Relaxed structures from a DFT study of W substituting for Al at the Σ3 (112)[1-10] symmetric tilt grain boundary in CsCl-type RuAl

They can include metastable forms and reference structures, such as a clean host or a free molecule. Learned potentials proposed many of the starting structures, and made any amorphous part.

A periodic cell (Al63Ru64W), relaxed in r2SCAN:
128
Lattice="11.9321 0 0 0 11.9321 0 0 0 11.9321" pbc="T T T"
Ru 2.984 5.96 -0.001
Ru 5.969 5.969 0.001
Ru 8.945 5.968 0.001
Ru 5.968 8.946 0.001
Ru 8.945 8.947 0.001
Ru 2.984 8.956 -0.001
Ru 11.929 8.955 -0.001
W 1.491 1.491 1.492
Al 4.493 1.492 1.491
Al 7.457 1.491 1.492
Al 10.421 1.491 1.493
Al 1.491 4.491 1.492
Al 4.484 4.484 1.491
Al 7.457 4.471 1.492
Al 10.429 4.484 1.493
Al 1.491 7.458 1.492
Al 4.471 7.457 1.492
Al 7.457 7.457 1.492
Al 10.443 7.457 1.492
Al 1.49 10.424 1.492
Al 4.484 10.431 1.491
Al 7.457 10.444 1.492
Al 10.43 10.431 1.493
Ru 2.989 2.987 2.991
Ru 5.959 2.985 2.986
Ru 8.953 2.985 2.987
Ru 11.926 2.988 2.991
Ru 2.985 5.96 2.985
Ru 5.968 5.968 2.983
Ru 8.945 5.969 2.984
Ru 11.929 5.959 2.985
Ru 5.968 8.947 2.984
Ru 8.945 8.946 2.984
Ru 2.984 8.955 2.986
Ru 11.929 8.955 2.986
Ru 2.988 11.928 2.99
Ru 5.959 11.93 2.986
Ru 8.953 11.93 2.986
Ru 11.926 11.928 2.991
Al 1.491 1.492 4.495
Al 4.485 1.491 4.486
Al 7.456 1.492 4.473
Al 10.429 1.491 4.486
Al 1.491 4.484 4.485
Al 4.491 4.492 4.493
Al 7.456 4.475 4.476
Al 10.421 4.492 4.492
Al 1.49 7.457 4.472
Al 4.474 7.457 4.475
Al 7.456 7.457 4.474
Al 10.44 7.457 4.475
Al 1.491 10.431 4.485
Al 4.492 10.423 4.493
Al 7.456 10.441 4.476
Al 10.421 10.423 4.492
Ru 5.968 0 5.97
Ru 8.946 0 5.97
Ru 2.985 2.986 5.961
Ru 5.968 2.983 5.97
Ru 8.945 2.983 5.97
Ru 11.929 2.986 5.961
Ru -0.001 5.968 5.969
Ru 2.982 5.969 5.97
Ru 5.969 5.971 5.971
Ru 8.944 5.971 5.971
Ru -0.001 8.947 5.969
Ru 2.982 8.945 5.969
Ru 5.969 8.944 5.971
Ru 8.944 8.944 5.971
Ru 2.985 11.929 5.961
Ru 11.929 11.929 5.961
Al 1.491 1.491 7.458
Al 4.47 1.491 7.458
Al 7.457 1.491 7.458
Al 10.444 1.491 7.458
Al 1.49 4.471 7.458
Al 4.474 4.475 7.458
Al 7.457 4.474 7.458
Al 10.439 4.475 7.458
Al 1.491 7.457 7.458
Al 4.473 7.457 7.459
Al 7.457 7.457 7.458
Al 10.441 7.457 7.458
Al 1.491 10.444 7.458
Al 4.474 10.44 7.458
Al 7.457 10.441 7.458
Al 10.439 10.44 7.458
Ru 5.968 0 8.947
Ru 8.945 0 8.946
Ru 5.968 2.983 8.947
Ru 8.945 2.983 8.946
Ru -0.001 5.969 8.948
Ru 2.982 5.968 8.947
Ru 5.969 5.971 8.946
Ru 8.944 5.971 8.945
Ru -0.001 8.946 8.947
Ru 2.982 8.947 8.947
Ru 5.969 8.944 8.945
Ru 8.944 8.944 8.945
Ru 2.985 2.986 8.955
Ru 11.929 2.986 8.955
Ru 2.985 11.929 8.956
Ru 11.929 11.929 8.955
Al 1.491 1.491 10.421
Al 4.484 1.491 10.431
Al 7.457 1.491 10.444
Al 10.429 1.491 10.43
Al 1.49 4.484 10.431
Al 4.492 4.492 10.425
Al 7.457 4.474 10.44
Al 10.422 4.492 10.424
Al 1.491 7.458 10.445
Al 4.473 7.458 10.441
Al 7.457 7.458 10.442
Al 10.439 7.458 10.442
Al 1.49 10.431 10.431
Al 4.492 10.423 10.424
Al 7.457 10.44 10.44
Al 10.422 10.423 10.424
Ru 2.987 2.987 11.925
Ru 5.96 2.985 11.93
Ru 8.954 2.985 11.93
Ru 11.925 2.987 11.927
Ru 11.929 5.96 11.931
Ru 2.987 11.927 11.926
Ru 5.96 11.93 11.93
Ru 8.954 11.93 11.93
Ru 11.925 11.928 11.926

A periodic cell (Al87Ru88W), relaxed in r2SCAN with the first 24 atoms held:
176
Lattice="8.4373 5.1668 0 -8.4373 5.1668 0 0 0 27.0687" pbc="T T T"
Al 1.055 0.953 0
Ru -3.164 3.517 0
Ru 1.055 3.517 0
Ru 5.273 3.517 0
Al -3.164 6.119 0
Al 1.055 6.119 0
Al 5.273 6.119 0
Ru 1.055 8.684 0
Ru -5.273 5.135 1.256
Ru -1.054 5.135 1.256
Ru 3.164 5.135 1.256
Ru 7.382 5.135 1.256
Al -1.054 2.572 1.362
Al 3.164 2.572 1.362
Al -1.055 7.739 1.362
Al 3.164 7.739 1.362
Al -1.054 2.572 25.707
Al 3.164 2.572 25.707
Al -1.055 7.739 25.707
Al 3.164 7.739 25.707
Ru -5.273 5.135 25.813
Ru -1.054 5.135 25.813
Ru 3.164 5.135 25.813
Ru 7.382 5.135 25.813
Ru 1.053 1.679 2.455
Al -3.165 4.267 2.514
Al 1.052 4.268 2.515
Al 5.272 4.267 2.515
Ru -3.166 6.846 2.454
Ru 1.054 6.846 2.454
Ru 5.272 6.845 2.455
Al 1.053 9.434 2.515
Al -1.056 0.875 3.744
Ru -5.274 3.453 3.735
Ru -1.056 3.452 3.735
Ru 3.162 3.453 3.735
Al -5.275 6.042 3.743
Al -1.056 6.04 3.736
Al 3.162 6.042 3.743
Ru -1.057 8.62 3.734
Al -3.166 2.57 4.917
Al 1.053 2.571 4.917
Ru -7.383 5.162 4.927
Ru -3.165 5.162 4.925
Ru 1.054 5.162 4.926
Ru 5.272 5.162 4.926
Al -3.167 7.738 4.916
Al 1.054 7.738 4.916
Ru -1.056 1.738 6.164
Al -5.272 4.324 6.165
Al -1.055 4.321 6.165
Al 3.161 4.324 6.165
Ru -5.275 6.906 6.165
Ru -1.056 6.9 6.152
Ru 3.163 6.906 6.165
Al -1.055 9.488 6.163
Al 1.053 0.849 7.361
Ru -3.164 3.433 7.361
Ru 1.056 3.433 7.361
Ru 5.269 3.434 7.357
Al -3.164 6.016 7.359
Al 1.053 6.016 7.358
Al 5.273 6.016 7.36
Ru 1.059 8.601 7.358
Al -1.054 2.598 8.608
Al 3.166 2.6 8.612
Ru -5.272 5.175 8.595
Ru -1.055 5.17 8.595
Ru 3.162 5.176 8.596
Ru 7.382 5.17 8.593
Al -1.054 7.753 8.568
Al 3.164 7.766 8.611
Ru 1.055 1.72 9.793
Al -3.161 4.297 9.785
Al 1.053 4.297 9.784
Al 5.274 4.298 9.78
Ru -3.154 6.889 9.79
Ru 1.046 6.889 9.791
Ru 5.275 6.886 9.793
Al 1.054 9.465 9.78
Al -1.054 0.892 11.005
Al -1.054 6.044 11.011
Al -5.261 6.084 11.006
Al 3.154 6.084 11.006
Ru -1.056 8.624 11.043
Ru -5.275 3.501 11.073
Ru -1.054 3.484 11.083
Ru 3.166 3.502 11.074
Al -3.17 2.605 12.17
Al 1.062 2.605 12.17
Ru -7.403 5.202 12.241
Ru 5.294 5.201 12.242
Al -3.179 7.766 12.173
Al 1.069 7.767 12.173
Ru -3.169 5.209 12.27
Ru 1.058 5.209 12.271
Ru -1.053 1.657 13.534
Al -5.296 4.23 13.533
Al 3.184 4.23 13.534
Al -1.057 4.257 13.533
Ru -5.3 6.811 13.534
Ru 3.188 6.812 13.533
Ru -1.057 6.892 13.533
W -1.053 9.426 13.533
Ru -7.405 5.206 14.825
Ru -3.171 5.212 14.796
Ru 1.057 5.213 14.796
Ru 5.294 5.204 14.824
Al -3.17 2.607 14.896
Al 1.062 2.609 14.897
Al -3.179 7.769 14.893
Al 1.069 7.77 14.893
Ru -5.274 3.504 15.992
Ru -1.054 3.487 15.982
Ru 3.166 3.505 15.993
Ru -1.055 8.627 16.023
Al -1.055 0.894 16.063
Al -1.056 6.046 16.057
Al -5.263 6.087 16.063
Al 3.153 6.086 16.062
Ru 1.053 1.723 17.274
Al -3.16 4.3 17.283
Al 1.054 4.3 17.283
Al 5.275 4.301 17.287
Ru -3.155 6.892 17.276
Ru 1.045 6.892 17.276
Ru 5.274 6.889 17.273
Al 1.055 9.468 17.286
Al -1.055 2.6 18.459
Al 3.164 2.602 18.456
Ru -5.271 5.177 18.472
Ru -1.054 5.172 18.472
Ru 3.163 5.178 18.472
Ru 7.383 5.173 18.474
Al -1.056 7.756 18.499
Al 3.162 7.769 18.456
Al 1.055 0.851 19.706
Ru -3.166 3.434 19.706
Ru 1.054 3.435 19.707
Ru 5.267 3.435 19.71
Al -3.163 6.017 19.709
Al 1.055 6.018 19.709
Al 5.274 6.018 19.707
Ru 1.057 8.602 19.709
Ru -1.054 1.739 20.904
Al -5.274 4.326 20.903
Al -1.057 4.322 20.903
Al 3.16 4.326 20.903
Ru -5.274 6.907 20.903
Ru -1.055 6.902 20.916
Ru 3.165 6.908 20.904
Al -1.057 9.489 20.905
Ru -7.384 5.162 22.141
Ru -3.166 5.162 22.143
Ru 1.052 5.162 22.143
Ru 5.271 5.162 22.142
Al -3.164 2.571 22.151
Al 1.055 2.571 22.151
Al -3.166 7.738 22.152
Al 1.055 7.738 22.152
Al -1.058 0.875 23.325
Ru -5.274 3.453 23.334
Ru -1.055 3.452 23.334
Ru 3.163 3.453 23.334
Al -5.276 6.042 23.325
Al -1.058 6.04 23.332
Al 3.161 6.042 23.325
Ru -1.056 8.619 23.334
Ru 1.053 1.678 24.615
Al -3.164 4.267 24.554
Al 1.054 4.267 24.554
Al 5.273 4.267 24.554
Ru -3.167 6.845 24.615
Ru 1.054 6.846 24.616
Ru 5.272 6.845 24.615
Al 1.054 9.434 24.553

A periodic cell (Al87Ru88W), relaxed in r2SCAN with the first 24 atoms held:
176
Lattice="8.4373 5.1668 0 -8.4373 5.1668 0 0 0 27.0687" pbc="T T T"
Al 1.055 0.953 0
Ru -3.164 3.517 0
Ru 1.055 3.517 0
Ru 5.273 3.517 0
Al -3.164 6.119 0
Al 1.055 6.119 0
Al 5.273 6.119 0
Ru 1.055 8.684 0
Ru -5.273 5.135 1.256
Ru -1.054 5.135 1.256
Ru 3.164 5.135 1.256
Ru 7.382 5.135 1.256
Al -1.054 2.572 1.362
Al 3.164 2.572 1.362
Al -1.055 7.739 1.362
Al 3.164 7.739 1.362
Al -1.054 2.572 25.707
Al 3.164 2.572 25.707
Al -1.055 7.739 25.707
Al 3.164 7.739 25.707
Ru -5.273 5.135 25.813
Ru -1.054 5.135 25.813
Ru 3.164 5.135 25.813
Ru 7.382 5.135 25.813
Ru 1.053 1.68 2.454
Al -3.167 4.268 2.514
Al 1.055 4.268 2.514
Al 5.272 4.268 2.516
Ru -3.166 6.846 2.455
Ru 1.054 6.847 2.455
Ru 5.271 6.846 2.454
Al 1.053 9.435 2.516
Al -1.057 0.875 3.743
Ru -5.275 3.454 3.736
Ru -1.056 3.451 3.724
Ru 3.163 3.454 3.736
Al -5.278 6.043 3.744
Al -1.057 6.043 3.742
Al 3.164 6.043 3.744
Ru -1.056 8.62 3.738
Al -3.163 2.573 4.918
Al 1.051 2.573 4.918
Ru -7.385 5.162 4.93
Ru -3.168 5.164 4.923
Ru 1.056 5.164 4.924
Ru 5.273 5.162 4.93
Al -3.165 7.74 4.923
Al 1.053 7.739 4.923
Al -1.055 4.315 6.13
Ru -1.055 1.735 6.164
Al -5.272 4.326 6.17
Al 3.161 4.327 6.17
Ru -5.278 6.909 6.164
Ru -1.055 6.899 6.167
Ru 3.167 6.908 6.163
Al -1.055 9.488 6.171
Al 1.053 0.853 7.366
Ru -3.149 3.444 7.361
Ru 1.041 3.444 7.361
Ru 5.268 3.434 7.372
Al -3.17 6.022 7.35
Al 1.061 6.022 7.351
Al 5.275 6.02 7.366
Ru 1.061 8.601 7.372
Al -1.054 2.588 8.601
Al 3.137 2.615 8.598
Ru -5.268 5.19 8.602
Ru -1.055 5.173 8.586
Ru 3.158 5.19 8.603
Ru 7.382 5.171 8.609
Al -1.054 7.778 8.588
Al 3.193 7.782 8.597
Ru 1.044 1.728 9.802
Al -3.175 4.294 9.785
Al 1.066 4.295 9.786
Al 5.266 4.313 9.788
Ru -3.168 6.898 9.794
Ru 1.06 6.899 9.795
Ru 5.284 6.894 9.803
Al 1.064 9.481 9.788
Al -1.054 0.886 11.024
W -1.055 6.041 11.017
Al -5.29 6.074 11.015
Al 3.18 6.074 11.016
Ru -5.275 3.493 11.077
Ru -1.056 3.472 11.074
Ru 3.166 3.493 11.077
Ru -1.054 8.643 11.077
Al -3.173 2.596 12.184
Al 1.062 2.597 12.182
Al -3.179 7.778 12.194
Al 1.07 7.78 12.195
Ru -7.387 5.202 12.278
Ru -3.183 5.206 12.267
Ru 1.071 5.208 12.268
Ru 5.275 5.201 12.277
Ru -1.057 1.674 13.537
Al -1.057 4.243 13.533
Ru -5.272 6.81 13.536
Ru -1.057 6.849 13.539
Ru 3.159 6.81 13.536
Al -1.057 9.412 13.546
Al -5.288 4.211 13.556
Al 3.175 4.211 13.555
Ru -7.389 5.202 14.806
Ru -3.168 5.194 14.809
Ru 1.054 5.194 14.809
Ru 5.274 5.202 14.806
Al -3.167 2.598 14.903
Al 1.058 2.598 14.902
Al -3.156 7.76 14.906
Al 1.047 7.759 14.906
Ru -5.281 3.481 16
Ru -1.054 3.491 15.99
Ru 3.172 3.481 16
Ru -1.054 8.669 16.006
Al -1.056 0.909 16.057
Al -5.273 6.062 16.055
Al -1.056 6.072 16.056
Al 3.16 6.062 16.055
Ru 1.055 1.716 17.278
Al -3.166 4.293 17.283
Al 1.059 4.293 17.283
Al 5.274 4.294 17.289
Ru -3.165 6.882 17.281
Ru 1.053 6.882 17.281
Ru 5.27 6.883 17.279
Al 1.057 9.461 17.289
Al -1.056 2.601 18.457
Al 3.163 2.598 18.462
Ru -5.273 5.174 18.472
Ru -1.054 5.175 18.468
Ru 3.164 5.174 18.471
Ru 7.382 5.178 18.474
Al -1.056 7.767 18.462
Al 3.161 7.765 18.462
Al 1.056 0.847 19.71
Ru -3.166 3.431 19.706
Ru 1.052 3.431 19.706
Ru 5.271 3.431 19.709
Al -3.163 6.012 19.71
Al 1.054 6.012 19.71
Al 5.272 6.013 19.71
Ru 1.052 8.598 19.709
Ru -1.055 1.738 20.904
Al -5.275 4.322 20.903
Al -1.057 4.322 20.901
Al 3.161 4.322 20.902
Ru -5.273 6.904 20.905
Ru -1.055 6.904 20.904
Ru 3.163 6.904 20.905
Al -1.057 9.489 20.904
Ru -7.385 5.16 22.142
Ru -3.166 5.159 22.142
Ru 1.052 5.159 22.142
Ru 5.27 5.159 22.142
Al -3.165 2.568 22.15
Al 1.055 2.568 22.151
Al -3.164 7.735 22.152
Al 1.054 7.735 22.152
Al -1.058 0.873 23.326
Ru -5.274 3.452 23.334
Ru -1.055 3.451 23.333
Ru 3.163 3.452 23.333
Al -5.276 6.041 23.326
Al -1.058 6.04 23.326
Al 3.16 6.041 23.326
Ru -1.055 8.618 23.334
Ru 1.053 1.677 24.615
Al -3.164 4.266 24.554
Al 1.054 4.266 24.553
Al 5.273 4.266 24.554
Ru -3.166 6.844 24.615
Ru 1.053 6.844 24.615
Ru 5.272 6.844 24.615
Al 1.054 9.433 24.554

A periodic cell (Al87Ru88W), relaxed in r2SCAN with the first 24 atoms held:
176
Lattice="8.4373 5.1668 0 -8.4373 5.1668 0 0 0 27.0687" pbc="T T T"
Al 1.055 0.953 0
Ru -3.164 3.517 0
Ru 1.055 3.517 0
Ru 5.273 3.517 0
Al -3.164 6.119 0
Al 1.055 6.119 0
Al 5.273 6.119 0
Ru 1.055 8.684 0
Ru -5.273 5.135 1.256
Ru -1.054 5.135 1.256
Ru 3.164 5.135 1.256
Ru 7.382 5.135 1.256
Al -1.054 2.572 1.362
Al 3.164 2.572 1.362
Al -1.055 7.739 1.362
Al 3.164 7.739 1.362
Al -1.054 2.572 25.707
Al 3.164 2.572 25.707
Al -1.055 7.739 25.707
Al 3.164 7.739 25.707
Ru -5.273 5.135 25.813
Ru -1.054 5.135 25.813
Ru 3.164 5.135 25.813
Ru 7.382 5.135 25.813
Ru 1.052 1.681 2.454
Al -3.165 4.267 2.509
Al 1.053 4.27 2.515
Al 5.272 4.269 2.517
Ru -3.166 6.848 2.455
Ru 1.054 6.848 2.454
Ru 5.272 6.846 2.455
Al 1.054 9.436 2.515
Al -1.056 0.878 3.744
Ru -5.273 3.456 3.735
Ru -1.057 3.456 3.735
Ru 3.162 3.457 3.735
Al -5.278 6.045 3.741
Al -1.054 6.045 3.741
Al 3.162 6.045 3.744
Ru -1.055 8.623 3.736
Al -3.165 2.572 4.92
Al 1.051 2.573 4.918
Ru -7.384 5.164 4.928
Ru -3.165 5.163 4.914
Ru 1.055 5.164 4.928
Ru 5.273 5.165 4.93
Al -3.166 7.743 4.921
Al 1.056 7.74 4.918
Ru -1.055 1.741 6.167
Al -5.27 4.328 6.166
Al -1.058 4.329 6.165
Al 3.166 4.326 6.17
Ru -5.276 6.91 6.16
Ru -1.053 6.91 6.16
Ru 3.164 6.907 6.168
Al -1.056 9.492 6.171
Al -3.163 6.014 7.324
Al 1.06 0.856 7.364
Ru -3.163 3.437 7.361
Ru 1.048 3.442 7.358
Ru 5.274 3.431 7.376
Al 1.05 6.023 7.364
Al 5.275 6.018 7.363
Ru 1.063 8.608 7.357
Al -1.057 2.609 8.611
Al 3.151 2.609 8.594
Ru -5.25 5.195 8.6
Ru -1.076 5.195 8.6
Ru 3.157 5.179 8.603
Ru 7.392 5.179 8.604
Al -1.039 7.776 8.594
Al 3.169 7.777 8.612
Ru 1.056 1.734 9.796
Al -3.163 4.295 9.785
Al 1.023 4.315 9.767
Al 5.275 4.335 9.776
Ru -3.163 6.913 9.82
Ru 1.056 6.901 9.797
Ru 5.275 6.891 9.797
Al 1.09 9.481 9.767
Al -1.05 0.917 11.012
Al -5.299 6.055 11.019
Al -1.026 6.056 11.02
Al 3.164 6.082 11.012
Ru -5.265 3.497 11.082
Ru -1.06 3.499 11.08
Ru 3.139 3.493 11.063
Ru -1.026 8.662 11.063
Al -3.163 2.6 12.177
Al 1.034 2.587 12.18
W -3.162 7.784 12.181
Al 1.077 7.753 12.181
Ru -7.393 5.188 12.273
Ru -3.164 5.197 12.261
Ru 1.068 5.188 12.272
Ru 5.275 5.193 12.258
Ru -1.07 1.659 13.535
Al -5.279 4.239 13.541
Al -1.05 4.24 13.539
Ru 3.178 6.825 13.534
Ru -5.267 6.861 13.528
Ru -1.063 6.862 13.53
Al 3.178 4.249 13.556
Al -1.068 9.416 13.555
Ru -7.394 5.197 14.803
Ru -3.165 5.193 14.8
Ru 1.064 5.196 14.803
Ru 5.272 5.181 14.837
Al -3.162 2.586 14.895
Al 1.045 2.595 14.899
Al -3.163 7.757 14.937
Al 1.068 7.762 14.898
Ru -5.269 3.485 15.991
Ru -1.055 3.486 15.99
Ru 3.154 3.478 16.006
Ru -1.041 8.645 16.006
Al -1.06 0.898 16.053
Al -5.275 6.057 16.05
Al -1.053 6.057 16.051
Al 3.17 6.064 16.053
Ru 1.054 1.708 17.275
Al -3.161 4.287 17.28
Al 1.051 4.287 17.286
Al 5.276 4.286 17.29
Ru -3.164 6.873 17.284
Ru 1.056 6.875 17.274
Ru 5.274 6.879 17.278
Al 1.064 9.454 17.286
Al -1.054 2.595 18.457
Al 3.161 2.593 18.462
Ru -5.27 5.171 18.469
Ru -1.055 5.171 18.47
Ru 3.164 5.169 18.47
Ru 7.385 5.17 18.47
Al -1.053 7.76 18.462
Al 3.163 7.761 18.457
Al 1.056 0.843 19.707
Ru -3.165 3.426 19.704
Ru 1.053 3.427 19.706
Ru 5.272 3.427 19.708
Al -3.163 6.008 19.714
Al 1.055 6.01 19.707
Al 5.274 6.009 19.708
Ru 1.055 8.594 19.707
Ru -1.054 1.733 20.902
Al -5.274 4.318 20.901
Al -1.056 4.318 20.901
Al 3.162 4.318 20.902
Ru -5.273 6.9 20.905
Ru -1.054 6.9 20.905
Ru 3.164 6.9 20.902
Al -1.055 9.485 20.902
Al -3.164 2.565 22.15
Ru -7.383 5.157 22.14
Ru -3.165 5.156 22.142
Ru 1.053 5.157 22.141
Ru 5.272 5.156 22.14
Al 1.054 2.566 22.151
Al -3.164 7.732 22.152
Al 1.055 7.733 22.151
Al -1.057 0.872 23.324
Ru -5.274 3.449 23.333
Ru -1.056 3.449 23.333
Ru 3.163 3.449 23.333
Al -5.275 6.038 23.326
Al -1.057 6.038 23.326
Al 3.162 6.039 23.324
Ru -1.055 8.616 23.333
Ru 1.053 1.676 24.615
Al -3.165 4.265 24.554
Al 1.054 4.264 24.553
Al 5.273 4.265 24.552
Ru -3.166 6.843 24.615
Ru 1.053 6.842 24.615
Ru 5.272 6.842 24.615
Al 1.054 9.431 24.553

A slab (Al87Ru88W, net moment 7.5 μB), relaxed in r2SCAN with the first 24 atoms held:
176
Lattice="8.4373 5.1668 0 -8.4373 5.1668 0 0 0 38.54" pbc="T T F"
Al -1.054 2.571 17.3
Al 3.165 2.571 17.3
Al -1.054 7.738 17.3
Al 3.165 7.738 17.3
Ru -5.272 5.135 17.399
Ru -1.054 5.135 17.399
Ru 3.165 5.136 17.399
Ru 7.383 5.135 17.399
Al 1.055 0.956 18.665
Ru -3.163 3.521 18.657
Ru 1.055 3.522 18.657
Ru 5.274 3.521 18.657
Al -3.163 6.123 18.665
Al 1.055 6.123 18.665
Al 5.274 6.123 18.665
Ru 1.055 8.688 18.657
Ru -5.272 5.139 19.915
Ru -1.054 5.139 19.915
Ru 3.165 5.139 19.915
Ru 7.383 5.139 19.915
Al -1.054 2.576 20.02
Al 3.165 2.576 20.02
Al -1.054 7.743 20.02
Al 3.165 7.743 20.02
Al -3.165 2.477 6.499
Al 1.054 2.477 6.499
Ru -7.38 5.082 6.529
Ru -3.161 5.082 6.529
Ru 1.057 5.082 6.529
Ru 5.276 5.082 6.529
Al -3.165 7.644 6.499
Al 1.054 7.644 6.499
Ru -5.274 3.548 7.521
Ru -1.055 3.548 7.521
Ru 3.163 3.549 7.521
Ru -1.055 8.715 7.521
Al -1.052 0.948 7.648
Al -5.271 6.115 7.648
Al -1.052 6.115 7.648
Al 3.166 6.115 7.648
Ru 1.057 1.722 8.864
Al -3.163 4.295 8.901
Al 1.055 4.295 8.901
Al 5.274 4.295 8.901
Ru -3.162 6.889 8.864
Ru 1.056 6.889 8.864
Ru 5.275 6.889 8.864
Al 1.055 9.461 8.901
Al -1.053 2.615 10.022
Al 3.166 2.615 10.022
Al -1.053 7.782 10.022
Al 3.166 7.782 10.022
Ru -5.272 5.185 10.065
Ru -1.054 5.185 10.065
Ru 3.165 5.185 10.065
Ru 7.383 5.185 10.065
Al 1.056 0.852 11.297
Ru -3.163 3.433 11.286
Ru 1.055 3.433 11.286
Ru 5.274 3.433 11.286
Al -3.163 6.019 11.297
Al 1.056 6.019 11.297
Al 5.275 6.019 11.297
Ru 1.055 8.599 11.286
Ru -1.053 1.729 12.478
Al -5.273 4.315 12.492
Al -1.054 4.315 12.492
Al 3.164 4.315 12.492
Ru -5.272 6.896 12.478
Ru -1.054 6.896 12.478
Ru 3.165 6.896 12.478
Al -1.054 9.482 12.492
Al -3.163 2.566 13.734
Al 1.056 2.566 13.734
Ru -7.383 5.157 13.729
Ru -3.164 5.157 13.729
Ru 1.054 5.157 13.729
Ru 5.273 5.157 13.729
Al -3.163 7.733 13.734
Al 1.056 7.733 13.734
Al -1.056 0.875 14.909
Ru -5.273 3.45 14.921
Ru -1.054 3.45 14.921
Ru 3.165 3.45 14.921
Al -5.275 6.041 14.909
Al -1.056 6.042 14.908
Al 3.162 6.041 14.908
Ru -1.054 8.617 14.921
Al -3.164 4.267 16.141
Al 1.055 4.267 16.141
Al 5.273 4.267 16.141
Al 1.054 9.434 16.141
Ru 1.054 1.681 16.205
Ru -3.165 6.847 16.205
Ru 1.054 6.848 16.205
Ru 5.272 6.847 16.204
Ru 1.053 1.69 21.118
Ru -3.165 6.856 21.119
Ru 1.054 6.856 21.118
Ru 5.272 6.856 21.119
Al -3.165 4.276 21.176
Al 1.055 4.276 21.176
Al 5.273 4.276 21.177
Al 1.055 9.443 21.177
Al -1.056 0.877 22.403
Ru -5.274 3.458 22.396
Ru -1.055 3.455 22.39
Ru 3.164 3.458 22.396
Al -5.277 6.045 22.402
Al -1.056 6.044 22.401
Al 3.164 6.044 22.402
Ru -1.054 8.624 22.397
Al -3.164 2.582 23.592
Al 1.055 2.582 23.591
Ru -7.383 5.17 23.595
Ru -3.166 5.171 23.592
Ru 1.056 5.17 23.592
Ru 5.273 5.169 23.595
Al -3.162 7.749 23.595
Al 1.054 7.75 23.595
Ru -1.053 1.734 24.826
Al -5.272 4.318 24.829
Al -1.054 4.316 24.804
Al 3.163 4.319 24.829
Ru -5.272 6.903 24.825
Ru -1.054 6.896 24.827
Ru 3.166 6.902 24.824
Al -1.053 9.484 24.828
Al 1.056 0.86 26.032
Ru -3.151 3.448 26.048
Ru 1.044 3.448 26.048
Al -3.165 6.027 26.026
Al 1.059 6.027 26.025
Al 5.275 6.028 26.032
Ru 5.272 3.44 26.055
Ru 1.059 8.606 26.056
Al 3.146 2.602 27.246
Al -1.053 7.762 27.239
Al 3.185 7.768 27.245
Al -1.053 2.591 27.258
Ru -5.268 5.18 27.259
Ru -1.053 5.169 27.258
Ru 3.161 5.18 27.259
Ru 7.384 5.172 27.259
Ru 1.05 1.743 28.472
Al -3.179 4.315 28.504
Al 1.073 4.316 28.505
Al 5.266 4.338 28.501
Ru -3.157 6.901 28.477
Ru 1.051 6.901 28.477
Ru 5.28 6.909 28.472
Al 1.066 9.505 28.501
Al -1.054 0.881 29.652
Ru -5.291 3.44 29.684
Ru 3.184 3.44 29.686
Ru -1.054 3.462 29.703
Al -5.293 6.018 29.653
Al 3.186 6.019 29.655
W -1.054 6.054 29.727
Ru -1.053 8.652 29.659
Al -3.193 2.639 30.907
Al 1.087 2.641 30.908
Al -3.141 7.824 30.921
Al 1.038 7.824 30.921
Ru -3.205 5.219 30.986
Ru 1.097 5.221 30.986
Ru -7.399 5.252 30.985
Ru 5.289 5.251 30.986
Ru -1.053 1.709 32.015
Ru -5.226 6.8 32.031
Ru 3.122 6.799 32.034
Al -1.055 9.453 32.03
Al -5.335 4.204 32.053
Al 3.224 4.204 32.055
Al -1.054 4.276 32.085
Ru -1.051 6.883 32.075
